Relaxed structures from a DFT study of benzene adsorbed on bare Ge(100), with buckled dimers (p(2×2))

They can include metastable forms and reference structures, such as a clean host or a free molecule. Learned potentials proposed many of the starting structures, and made any amorphous part.

A slab (C6Ge56H22), relaxed in r2SCAN+rVV10 with the first 32 atoms held:
84
Lattice="11.3135 0 0 0 11.3135 0 0 0 31" pbc="T T F"
H 3.683 0.842 5.007
H 9.322 0.855 5
H 4.815 1.974 5.007
H 10.459 1.992 5
H 0.855 3.665 5
H 6.498 3.683 5.007
H 1.992 4.802 5
H 7.63 4.815 5.007
H 3.665 6.511 5
H 9.34 6.498 5.007
H 4.802 7.649 5
H 10.472 7.63 5.007
H 0.842 9.34 5.007
H 6.511 9.322 5
H 1.974 10.472 5.007
H 7.649 10.459 5
Ge 2.828 0 5.938
Ge 8.485 0 5.938
Ge 0 2.828 5.938
Ge 5.657 2.828 5.938
Ge 2.828 5.657 5.938
Ge 8.485 5.657 5.938
Ge 0 8.485 5.938
Ge 5.657 8.485 5.938
Ge 1.414 1.414 7.353
Ge 7.071 1.414 7.353
Ge 4.243 4.243 7.353
Ge 9.899 4.243 7.353
Ge 1.414 7.071 7.353
Ge 7.071 7.071 7.353
Ge 4.243 9.899 7.353
Ge 9.899 9.899 7.353
Ge 11.307 0.006 8.765
Ge 8.512 2.802 8.761
Ge 2.79 2.868 8.754
Ge 0.015 5.647 8.756
Ge 5.646 5.668 8.768
Ge 2.88 8.434 8.765
Ge 8.445 8.524 8.755
Ge 5.666 11.299 8.756
Ge 4.233 1.438 10.071
Ge 7.083 4.231 10.108
Ge 9.876 7.08 10.071
Ge 1.444 9.87 10.087
Ge 9.907 1.407 10.243
Ge 1.412 4.272 10.252
Ge 4.265 7.049 10.286
Ge 7.042 9.902 10.252
Ge 2.835 0.011 11.462
Ge 5.608 2.854 11.472
Ge 8.46 5.705 11.472
Ge 11.303 8.478 11.462
Ge 0.013 2.827 11.682
Ge 2.838 5.636 11.748
Ge 5.678 8.476 11.748
Ge 8.487 11.301 11.682
Ge 1.554 1.452 13.042
Ge 7.014 1.47 13.002
Ge 9.844 4.3 13.002
Ge 9.862 9.76 13.042
Ge 4.24 4.091 13.099
Ge 7.223 7.074 13.098
Ge 1.448 7.226 13.061
Ge 4.088 9.866 13.061
Ge 0.684 10.63 13.813
Ge 4.885 0.7 13.888
Ge 10.614 6.429 13.888
Ge 7.909 3.405 14.206
Ge 6.149 5.166 14.235
Ge 3.206 2.415 14.681
Ge 8.899 8.108 14.681
Ge 2.369 8.945 14.654
C 8.082 3.232 16.254
C 6.1 5.217 16.314
H 8.831 2.481 16.493
H 5.361 5.957 16.615
C 6.702 2.873 16.667
C 5.754 3.826 16.695
C 8.443 4.611 16.667
C 7.492 5.561 16.694
H 6.477 1.844 16.922
H 9.473 4.834 16.921
H 4.732 3.596 16.971
H 7.724 6.583 16.969

A slab (C6Ge56H22), relaxed in r2SCAN+rVV10 with the first 32 atoms held:
84
Lattice="11.3135 0 0 0 11.3135 0 0 0 31" pbc="T T F"
H 3.683 0.842 5.007
H 9.322 0.855 5
H 4.815 1.974 5.007
H 10.459 1.992 5
H 0.855 3.665 5
H 6.498 3.683 5.007
H 1.992 4.802 5
H 7.63 4.815 5.007
H 3.665 6.511 5
H 9.34 6.498 5.007
H 4.802 7.649 5
H 10.472 7.63 5.007
H 0.842 9.34 5.007
H 6.511 9.322 5
H 1.974 10.472 5.007
H 7.649 10.459 5
Ge 2.828 0 5.938
Ge 8.485 0 5.938
Ge 0 2.828 5.938
Ge 5.657 2.828 5.938
Ge 2.828 5.657 5.938
Ge 8.485 5.657 5.938
Ge 0 8.485 5.938
Ge 5.657 8.485 5.938
Ge 1.414 1.414 7.353
Ge 7.071 1.414 7.353
Ge 4.243 4.243 7.353
Ge 9.899 4.243 7.353
Ge 1.414 7.071 7.353
Ge 7.071 7.071 7.353
Ge 4.243 9.899 7.353
Ge 9.899 9.899 7.353
Ge 11.303 0.01 8.759
Ge 8.527 2.786 8.757
Ge 2.784 2.873 8.762
Ge 0.01 5.649 8.761
Ge 5.65 5.664 8.761
Ge 2.878 8.436 8.755
Ge 8.441 8.53 8.762
Ge 5.665 11.304 8.761
Ge 4.228 1.441 10.082
Ge 7.095 4.221 10.082
Ge 9.877 7.09 10.082
Ge 1.442 9.876 10.066
Ge 9.916 1.396 10.258
Ge 1.393 4.266 10.265
Ge 4.266 7.048 10.265
Ge 7.048 9.922 10.266
Ge 5.652 2.841 11.472
Ge 8.478 5.665 11.469
Ge 0.007 8.489 11.455
Ge 2.83 11.31 11.453
Ge 8.474 0.017 11.72
Ge 11.297 2.839 11.717
Ge 2.831 5.656 11.726
Ge 5.658 8.483 11.725
Ge 1.55 1.437 13.03
Ge 7.224 7.085 13.046
Ge 9.871 9.76 13.035
Ge 7.102 1.59 13.07
Ge 4.224 4.089 13.051
Ge 9.725 4.211 13.068
Ge 1.443 7.226 13.054
Ge 4.088 9.87 13.055
Ge 4.96 0.701 13.824
Ge 10.612 6.352 13.822
Ge 0.689 10.621 13.842
Ge 6.305 5.007 14.012
Ge 3.254 2.372 14.616
Ge 8.938 8.053 14.621
Ge 8.056 3.26 14.72
Ge 2.384 8.93 14.665
H 4.324 6.212 15.827
H 6.417 7.507 16.164
C 5.151 5.774 16.378
C 6.316 6.519 16.597
H 4.094 3.955 16.838
C 5.006 4.521 16.984
C 7.339 5.999 17.384
H 8.242 6.578 17.538
C 6.031 4.007 17.763
C 7.197 4.743 17.96
H 5.923 3.03 18.22
H 7.995 4.335 18.568

A slab (C6Ge56H22), relaxed in r2SCAN+rVV10 with the first 32 atoms held:
84
Lattice="11.3135 0 0 0 11.3135 0 0 0 31" pbc="T T F"
H 3.683 0.842 5.007
H 9.322 0.855 5
H 4.815 1.974 5.007
H 10.459 1.992 5
H 0.855 3.665 5
H 6.498 3.683 5.007
H 1.992 4.802 5
H 7.63 4.815 5.007
H 3.665 6.511 5
H 9.34 6.498 5.007
H 4.802 7.649 5
H 10.472 7.63 5.007
H 0.842 9.34 5.007
H 6.511 9.322 5
H 1.974 10.472 5.007
H 7.649 10.459 5
Ge 2.828 0 5.938
Ge 8.485 0 5.938
Ge 0 2.828 5.938
Ge 5.657 2.828 5.938
Ge 2.828 5.657 5.938
Ge 8.485 5.657 5.938
Ge 0 8.485 5.938
Ge 5.657 8.485 5.938
Ge 1.414 1.414 7.353
Ge 7.071 1.414 7.353
Ge 4.243 4.243 7.353
Ge 9.899 4.243 7.353
Ge 1.414 7.071 7.353
Ge 7.071 7.071 7.353
Ge 4.243 9.899 7.353
Ge 9.899 9.899 7.353
Ge 11.305 0.009 8.758
Ge 8.529 2.788 8.758
Ge 2.785 2.873 8.761
Ge 0.005 5.651 8.761
Ge 5.65 5.665 8.761
Ge 2.879 8.439 8.758
Ge 8.438 8.526 8.762
Ge 5.663 11.301 8.76
Ge 4.226 1.438 10.081
Ge 7.1 4.227 10.083
Ge 9.871 7.09 10.088
Ge 1.444 9.88 10.071
Ge 9.918 1.394 10.256
Ge 1.392 4.269 10.26
Ge 4.268 7.05 10.267
Ge 7.04 9.911 10.264
Ge 2.827 0.005 11.465
Ge 5.658 2.837 11.457
Ge 8.467 5.676 11.487
Ge 0.007 8.491 11.453
Ge 8.47 0.004 11.702
Ge 11.3 2.843 11.71
Ge 2.829 5.66 11.721
Ge 5.653 8.477 11.743
Ge 1.555 1.463 13.042
Ge 7.094 1.564 13.046
Ge 4.233 4.089 13.025
Ge 9.858 9.754 13.026
Ge 9.723 4.199 13.062
Ge 7.219 7.089 13.089
Ge 1.428 7.22 13.05
Ge 4.071 9.863 13.067
Ge 4.951 0.693 13.82
Ge 10.601 6.342 13.82
Ge 0.662 10.649 13.816
Ge 6.303 4.992 14.01
Ge 3.273 2.394 14.625
Ge 2.325 8.957 14.648
Ge 8.056 3.223 14.692
Ge 8.953 8.055 14.651
H 3.848 6.493 15.524
C 4.772 6.482 16.093
H 4.912 8.619 16.192
H 4.827 4.331 16.259
C 5.352 5.261 16.46
C 5.368 7.678 16.477
C 6.528 5.253 17.226
C 6.537 7.658 17.227
H 6.968 4.308 17.517
H 7.005 8.59 17.519
C 7.117 6.447 17.6
H 8.032 6.442 18.18

A slab (C6Ge56H22), relaxed in r2SCAN+rVV10 with the first 32 atoms held:
84
Lattice="11.3135 0 0 0 11.3135 0 0 0 31" pbc="T T F"
H 3.683 0.842 5.007
H 9.322 0.855 5
H 4.815 1.974 5.007
H 10.459 1.992 5
H 0.855 3.665 5
H 6.498 3.683 5.007
H 1.992 4.802 5
H 7.63 4.815 5.007
H 3.665 6.511 5
H 9.34 6.498 5.007
H 4.802 7.649 5
H 10.472 7.63 5.007
H 0.842 9.34 5.007
H 6.511 9.322 5
H 1.974 10.472 5.007
H 7.649 10.459 5
Ge 2.828 0 5.938
Ge 8.485 0 5.938
Ge 0 2.828 5.938
Ge 5.657 2.828 5.938
Ge 2.828 5.657 5.938
Ge 8.485 5.657 5.938
Ge 0 8.485 5.938
Ge 5.657 8.485 5.938
Ge 1.414 1.414 7.353
Ge 7.071 1.414 7.353
Ge 4.243 4.243 7.353
Ge 9.899 4.243 7.353
Ge 1.414 7.071 7.353
Ge 7.071 7.071 7.353
Ge 4.243 9.899 7.353
Ge 9.899 9.899 7.353
Ge 5.655 0.001 8.768
Ge 11.3 0.004 8.762
Ge 8.523 2.789 8.751
Ge 2.789 2.871 8.764
Ge 0.031 5.64 8.755
Ge 5.651 5.664 8.766
Ge 2.863 8.439 8.761
Ge 8.443 8.528 8.755
Ge 4.218 1.448 10.108
Ge 7.075 4.19 10.09
Ge 9.881 7.069 10.052
Ge 1.424 9.867 10.097
Ge 9.924 1.41 10.241
Ge 1.419 4.274 10.273
Ge 4.256 7.053 10.257
Ge 7.046 9.919 10.25
Ge 8.483 5.658 11.411
Ge 5.608 2.867 11.522
Ge 11.265 8.467 11.475
Ge 2.817 11.301 11.482
Ge 8.446 0.057 11.679
Ge 0.002 2.842 11.702
Ge 5.646 8.492 11.701
Ge 2.873 5.645 11.754
Ge 7.126 6.969 12.934
Ge 9.728 4.207 13.017
Ge 1.482 7.246 13.045
Ge 9.911 9.9 13.009
Ge 1.592 1.511 13.059
Ge 7.116 1.611 13.07
Ge 4.118 9.898 13.068
Ge 4.311 4.168 13.152
Ge 4.984 0.739 13.835
Ge 0.744 10.694 13.842
Ge 10.745 6.243 13.857
Ge 8.95 7.981 14.213
Ge 6.301 5.107 14.316
Ge 3.3 2.422 14.664
Ge 8.092 3.271 14.682
Ge 2.386 8.964 14.653
H 4.775 7.716 15.835
H 6.469 9.45 15.789
C 5.819 7.453 15.974
C 6.757 8.415 15.954
C 8.202 8.11 16.116
C 6.153 6.025 16.172
H 8.758 8.918 16.596
H 5.367 5.474 16.692
C 7.489 5.839 16.791
C 8.435 6.79 16.756
H 9.403 6.612 17.212
H 7.695 4.893 17.277
